Relaxed structures from a DFT study of the reaction Mg* + Al(CH3)3(g) → [1 Al in Mg's place, with 1 CH3 adsorbed]* + Mg(CH3)2(g) at a top Mg atom (originally bonded to 5 O) on bare MgO(100)

They can include metastable forms and reference structures, such as a clean host or a free molecule. Learned potentials proposed many of the starting structures, and made any amorphous part.

A slab (AlCH3Mg47O48), relaxed in r2SCAN+rVV10 with the first 32 atoms held:
100
Lattice="11.8655 0 0 0 11.8655 0 0 0 25" pbc="T T F"
O 1.464 1.476 6
O 4.431 1.476 6
O 7.397 1.476 6
O 10.364 1.476 6
Mg 2.948 2.96 6.04
Mg 5.915 2.96 6.04
Mg 8.881 2.96 6.04
Mg 11.847 2.96 6.04
O 1.464 4.442 6
O 4.431 4.442 6
O 7.397 4.442 6
O 10.364 4.442 6
Mg 2.948 5.926 6.04
Mg 5.915 5.926 6.04
Mg 8.881 5.926 6.04
Mg 11.847 5.926 6.04
O 1.464 7.408 6
O 4.431 7.408 6
O 7.397 7.408 6
O 10.364 7.408 6
Mg 2.948 8.892 6.04
Mg 5.915 8.892 6.04
Mg 8.881 8.892 6.04
Mg 11.847 8.892 6.04
O 1.464 10.375 6
O 4.431 10.375 6
O 7.397 10.375 6
O 10.364 10.375 6
Mg 2.948 11.859 6.04
Mg 5.915 11.859 6.04
Mg 8.881 11.859 6.04
Mg 11.847 11.859 6.04
Mg 1.468 1.478 8.118
Mg 4.446 1.491 8.118
Mg 7.382 1.491 8.118
Mg 10.361 1.478 8.118
O 2.942 2.959 8.113
O 8.886 2.959 8.113
O 11.847 2.959 8.126
Mg 1.468 4.441 8.119
Mg 4.446 4.428 8.117
Mg 7.383 4.428 8.117
Mg 10.361 4.441 8.118
O 2.951 5.922 8.124
O 5.914 5.931 8.113
O 8.877 5.922 8.123
O 11.847 5.923 8.122
Mg 1.465 7.408 8.121
Mg 4.433 7.405 8.119
Mg 7.396 7.405 8.119
Mg 10.363 7.408 8.121
O 2.95 8.892 8.122
O 5.914 8.892 8.126
O 8.879 8.892 8.122
O 11.847 8.892 8.12
Mg 1.465 10.376 8.121
Mg 4.433 10.378 8.118
Mg 7.396 10.378 8.118
Mg 10.363 10.376 8.121
O 2.952 11.862 8.124
O 5.915 11.853 8.113
O 8.877 11.862 8.124
O 11.847 11.86 8.122
O 5.914 2.96 8.152
Mg 5.915 0.005 10.193
O 1.479 1.475 10.242
O 4.494 1.538 10.188
O 7.334 1.538 10.188
O 10.35 1.475 10.242
Mg 2.96 2.959 10.194
Mg 8.868 2.959 10.195
Mg 11.847 2.959 10.205
O 1.478 4.443 10.242
O 4.491 4.381 10.184
O 7.338 4.382 10.185
O 10.351 4.443 10.242
Mg 2.949 5.924 10.195
Mg 5.915 5.913 10.195
Mg 8.879 5.924 10.195
Mg 11.847 5.928 10.203
O 1.465 7.408 10.238
O 4.43 7.395 10.242
O 7.398 7.395 10.242
O 10.363 7.408 10.238
Mg 2.946 8.892 10.203
Mg 5.914 8.892 10.205
Mg 8.882 8.891 10.203
Mg 11.847 8.891 10.201
O 1.465 10.376 10.238
O 4.43 10.389 10.242
O 7.398 10.389 10.242
O 10.363 10.376 10.238
Mg 2.95 11.86 10.195
Mg 8.879 11.86 10.195
Mg 11.847 11.856 10.203
Al 5.914 2.963 10.449
C 5.917 3.013 12.457
H 5.902 4.04 12.848
H 5.049 2.512 12.907
H 6.8 2.537 12.904
